Relaxed crystal structures

La6Zn2O10(O2) (Cm), relaxed in r2SCAN:
{"group": "Cm", "cell": {"a": 11.847, "b": 9.558, "c": 5.741, "beta": 91.04}, "sites": [["La", "2a", 0, 0, 0], ["La", "2a", 0.2083, 0, 0.5128], ["La", "4b", 0.2209, 0.2937, 0.9727], ["La", "4b", 0.4867, 0.2023, 0.4526], ["Zn", "2a", 0.4014, 0, 0.9629], ["Zn", "2a", 0.8148, 0, 0.4483], ["O", "2a", 0.3784, 0, 0.2919], ["O", "2a", 0.5792, 0, 0.0111], ["O", "2a", 0.6232, 0, 0.259], ["O", "2a", 0.8044, 0, 0.771], ["O", "4b", 0.0903, 0.162, 0.7323], ["O", "4b", 0.1149, 0.1563, 0.2331], ["O", "4b", 0.3516, 0.1537, 0.7623], ["O", "4b", 0.3664, 0.3487, 0.2572]]}

La2Ti3O9 (Pmmm), relaxed in r2SCAN:
{"group": "Pmmm", "cell": {"a": 11.664, "b": 3.852, "c": 7.815}, "sites": [["La", "1a", 0, 0, 0], ["La", "1c", 0, 0, 0.5], ["La", "2j", 0.3446, 0, 0.5], ["Ti", "4x", 0.1748, 0.5, 0.2427], ["Ti", "2t", 0.5, 0.5, 0.2303], ["O", "2k", 0.1504, 0.5, 0], ["O", "1f", 0.5, 0.5, 0], ["O", "2l", 0.1596, 0.5, 0.5], ["O", "1h", 0.5, 0.5, 0.5], ["O", "4w", 0.1581, 0, 0.2577], ["O", "2s", 0.5, 0, 0.2755], ["O", "2r", 0, 0.5, 0.2525], ["O", "4x", 0.3327, 0.5, 0.2751]]}
